Relaxed surfaces of Sc2TaPd9 (P4/mmm)

Miller indices refer to the conventional cell with roughly a = 4.0 Å, c = 12.0 Å. A slab's termination, or an adsorbate's site, needn't be the most stable one. Unless it was free, the lattice is the bulk crystal's, which may come from another functional.

A (001) slab (9 Pd, 2 Sc and 1 Ta atoms), relaxed in r2SCAN with the first 4 atoms held:
12
Lattice="3.9531 0 0 0 3.9531 0 0 0 24.7785" pbc="T T F"
Sc 0 0 11.41
Pd 1.977 1.977 11.507
Pd 1.977 0 13.531
Pd 0 1.977 13.531
Pd 1.977 1.977 7.506
Sc 0 0 7.588
Pd 1.977 0 9.458
Pd 0 1.977 9.458
Pd 1.977 1.977 15.439
Ta 0 0 15.464
Pd 1.977 0 17.281
Pd 0 1.977 17.281

A (113) slab (45 Pd, 10 Sc and 5 Ta atoms), relaxed in r2SCAN:
60
Lattice="5.5905 0 0 2.7953 14.5595 0 0 0 24.1378" pbc="T T F"
Pd 1.432 0.728 7.506
Pd 4.159 0.728 7.506
Pd 2.795 3.197 7.486
Pd 1.399 5.691 7.499
Pd 4.192 5.691 7.499
Pd 4.192 10.619 7.535
Pd 6.989 10.619 7.535
Pd 2.795 12.929 7.508
Sc 5.591 3.25 7.563
Sc 2.795 8.078 7.553
Pd 5.591 8.137 7.559
Ta 5.591 12.992 7.742
Sc 2.795 1.662 9.739
Sc 5.591 6.459 9.707
Ta 2.795 11.347 9.664
Pd 5.591 1.608 9.763
Pd 1.394 4.06 9.755
Pd 4.196 4.06 9.755
Pd 2.795 6.539 9.787
Pd 4.184 8.996 9.825
Pd 6.997 8.996 9.825
Pd 5.591 11.346 9.82
Pd 4.179 13.702 9.805
Pd 7.002 13.702 9.805
Sc 2.795 4.822 11.999
Sc 5.591 0.078 12.138
Pd 1.398 2.45 12.069
Pd 4.193 2.45 12.069
Pd 5.591 4.902 12.055
Pd 4.189 7.375 12.087
Pd 6.992 7.375 12.087
Pd 2.795 9.73 12.069
Ta 5.591 9.73 12.069
Pd 4.189 12.084 12.051
Pd 6.992 12.084 12.051
Pd 5.591 14.557 12.083
Pd 1.412 5.757 14.332
Pd 4.179 5.757 14.332
Pd 5.591 8.113 14.318
Pd 4.184 10.463 14.313
Pd 6.997 10.463 14.313
Pd 1.401 0.84 14.383
Pd 4.19 0.84 14.383
Sc 5.591 3.238 14.399
Pd 2.795 3.292 14.375
Pd 2.795 12.921 14.35
Sc 5.591 13 14.431
Ta 2.795 8.112 14.474
Ta 5.591 6.468 16.396
Sc 2.795 1.65 16.574
Pd 1.364 4.172 16.632
Pd 4.227 4.172 16.632
Pd 2.795 6.53 16.63
Pd 4.192 8.84 16.603
Pd 6.989 8.84 16.603
Pd 5.591 11.322 16.578
Sc 2.795 11.381 16.585
Pd 4.192 13.769 16.639
Pd 6.989 13.769 16.639
Pd 5.591 1.703 16.652

A (112) slab (45 Pd, 10 Sc and 5 Ta atoms), relaxed in r2SCAN with the first 24 atoms held:
60
Lattice="5.5905 0 0 0 13.1496 0 0 0 27.1477" pbc="T T F"
Pd 0 9.584 11.245
Ta 2.795 9.584 11.245
Pd 1.398 7.271 11.703
Pd 4.193 7.271 11.703
Sc 0 4.758 12.066
Pd 2.795 4.846 12.108
Pd 1.398 2.415 12.51
Pd 4.193 2.415 12.51
Pd 0 13.135 12.913
Sc 2.795 0.073 12.954
Pd 1.398 10.709 13.317
Pd 4.193 10.709 13.317
Ta 0 8.396 13.775
Pd 2.795 8.396 13.775
Pd 1.398 6.083 14.233
Pd 4.193 6.083 14.233
Sc 2.795 3.57 14.596
Pd 0 3.657 14.638
Pd 1.398 1.227 15.04
Pd 4.193 1.227 15.04
Pd 2.795 11.946 15.443
Sc 0 12.034 15.484
Pd 1.398 9.521 15.847
Pd 4.193 9.521 15.847
Pd 1.404 4.725 7.539
Pd 4.186 4.725 7.539
Pd 0 2.322 7.903
Sc 2.795 2.458 7.96
Pd 1.363 13.065 8.308
Pd 4.227 13.065 8.308
Pd 2.795 10.746 8.748
Ta 0 10.844 8.923
Pd 1.402 8.493 9.177
Pd 4.189 8.493 9.177
Sc 2.795 5.973 9.512
Pd 0 6.057 9.588
Pd 1.4 3.618 9.995
Pd 4.19 3.618 9.995
Sc 0 1.238 10.357
Pd 2.795 1.182 10.38
Pd 1.41 11.908 10.831
Pd 4.181 11.908 10.831
Pd 0 7.214 16.289
Ta 2.795 7.241 16.435
Pd 1.412 4.896 16.725
Pd 4.179 4.896 16.725
Sc 0 2.415 17.18
Pd 2.795 2.455 17.162
Pd 1.415 13.135 17.648
Pd 4.175 13.135 17.648
Pd 0 10.775 17.923
Sc 2.795 10.825 17.943
Pd 1.398 8.334 18.397
Pd 4.193 8.334 18.397
Ta 0 5.967 18.625
Pd 2.795 6.067 18.845
Pd 1.368 3.746 19.253
Pd 4.222 3.746 19.253
Sc 2.795 1.331 19.507
Pd 0 1.354 19.575

A (100) slab (27 Pd, 6 Sc and 3 Ta atoms), relaxed in r2SCAN with the first 12 atoms held:
36
Lattice="3.9531 0 0 0 11.902 0 0 0 24.7827" pbc="T T F"
Pd 1.977 0 11.403
Pd 0 1.899 11.403
Pd 1.977 3.922 11.403
Pd 0 5.951 11.403
Pd 1.977 7.98 11.403
Pd 0 10.003 11.403
Ta 0 0 13.38
Pd 1.977 1.899 13.38
Sc 0 4.019 13.38
Pd 1.977 5.951 13.38
Sc 0 7.883 13.38
Pd 1.977 10.003 13.38
Pd 1.977 0 7.493
Pd 0 1.955 7.533
Pd 1.977 3.927 7.522
Pd 0 5.951 7.476
Pd 1.977 7.975 7.522
Pd 0 9.947 7.533
Ta 0 0 9.284
Pd 1.977 1.906 9.42
Sc 0 4.015 9.371
Pd 1.977 5.951 9.42
Sc 0 7.887 9.371
Pd 1.977 9.996 9.42
Pd 1.977 0 15.33
Pd 0 1.921 15.385
Pd 1.977 3.912 15.435
Pd 0 5.951 15.417
Pd 1.977 7.99 15.435
Pd 0 9.981 15.385
Ta 0 0 17.165
Sc 0 3.98 17.307
Pd 1.977 5.951 17.334
Sc 0 7.922 17.307
Pd 1.977 1.799 17.363
Pd 1.977 10.103 17.363

A (112) slab (90 Pd, 20 Sc and 10 Ta atoms), relaxed in r2SCAN:
120
Lattice="5.5905 0 0 0 26.2991 0 0 0 27.5503" pbc="T T F"
Pd 1.405 4.711 7.542
Pd 4.186 4.711 7.542
Pd 0 2.315 7.915
Pd 0 15.421 7.938
Sc 2.795 2.446 7.98
Sc 2.795 15.451 8.015
Pd 1.368 13.034 8.287
Pd 4.223 13.034 8.287
Pd 1.363 26.217 8.331
Pd 4.227 26.217 8.331
Pd 2.795 10.73 8.719
Pd 2.795 23.906 8.742
Ta 0 10.825 8.938
Ta 0 24.014 8.963
Pd 1.39 8.469 9.142
Pd 4.2 8.469 9.142
Pd 1.395 21.642 9.162
Pd 4.195 21.642 9.162
Sc 2.795 5.956 9.512
Pd 0 6.043 9.582
Sc 2.795 19.139 9.568
Pd 0 19.188 9.597
Pd 1.413 16.814 9.847
Pd 4.178 16.814 9.847
Pd 1.398 3.608 10.006
Pd 4.193 3.608 10.006
Sc 0 14.371 10.339
Sc 0 1.224 10.375
Pd 2.795 1.174 10.408
Pd 2.795 14.331 10.364
Pd 1.412 11.9 10.837
Pd 4.178 11.9 10.837
Pd 1.414 25.061 10.876
Pd 4.177 25.061 10.876
Ta 2.795 9.541 11.121
Ta 2.795 22.715 11.136
Pd 0 9.577 11.267
Pd 0 22.746 11.292
Pd 1.401 7.266 11.695
Pd 4.19 7.266 11.695
Pd 1.405 20.43 11.684
Pd 4.185 20.43 11.684
Sc 0 17.926 12.016
Pd 2.795 17.999 12.034
Sc 0 4.783 12.078
Pd 2.795 4.846 12.104
Pd 1.394 15.569 12.45
Pd 4.197 15.569 12.45
Pd 1.393 2.408 12.516
Pd 4.197 2.408 12.516
Pd 0 13.15 12.919
Sc 2.795 0.091 13.036
Sc 2.795 13.234 12.998
Pd 0 26.296 12.978
Pd 1.402 10.705 13.329
Pd 4.189 10.705 13.329
Pd 1.402 23.864 13.366
Pd 4.188 23.864 13.366
Ta 0 8.396 13.775
Pd 2.795 8.396 13.775
Ta 0 21.546 13.775
Pd 2.795 21.546 13.775
Pd 1.402 6.087 14.221
Pd 4.189 6.087 14.221
Pd 1.402 19.227 14.184
Pd 4.188 19.227 14.184
Sc 2.795 16.701 14.515
Pd 0 3.641 14.631
Sc 2.795 3.558 14.553
Pd 0 16.795 14.572
Pd 1.393 14.384 15.035
Pd 4.197 14.384 15.035
Pd 1.394 1.223 15.1
Pd 4.197 1.223 15.1
Pd 2.795 11.946 15.446
Sc 0 12.009 15.472
Pd 2.795 25.092 15.516
Sc 0 25.165 15.534
Pd 1.401 9.526 15.855
Pd 4.19 9.526 15.855
Pd 1.405 22.661 15.866
Pd 4.185 22.661 15.866
Pd 0 7.215 16.283
Pd 0 20.345 16.258
Ta 2.795 7.251 16.429
Ta 2.795 20.376 16.414
Pd 1.412 4.892 16.713
Pd 4.178 4.892 16.713
Pd 1.414 18.03 16.675
Pd 4.177 18.03 16.675
Pd 2.795 15.617 17.142
Sc 0 2.421 17.211
Pd 2.795 2.461 17.186
Sc 0 15.568 17.175
Pd 1.398 13.184 17.545
Pd 4.193 13.184 17.545
Pd 1.413 26.277 17.703
Pd 4.178 26.277 17.703
Pd 0 10.749 17.968
Sc 2.795 10.836 18.038
Pd 0 23.903 17.953
Sc 2.795 23.952 17.982
Pd 1.39 8.323 18.409
Pd 4.2 8.323 18.409
Pd 1.395 21.449 18.389
Pd 4.195 21.449 18.389
Ta 0 5.967 18.612
Ta 0 19.077 18.587
Pd 2.795 6.062 18.831
Pd 2.795 19.185 18.808
Pd 1.363 16.874 19.219
Pd 4.227 16.874 19.219
Pd 1.368 3.758 19.264
Pd 4.223 3.758 19.264
Sc 2.795 1.341 19.535
Pd 0 1.371 19.612
Sc 2.795 14.346 19.57
Pd 0 14.477 19.635
Pd 1.405 12.081 20.008
Pd 4.186 12.081 20.008
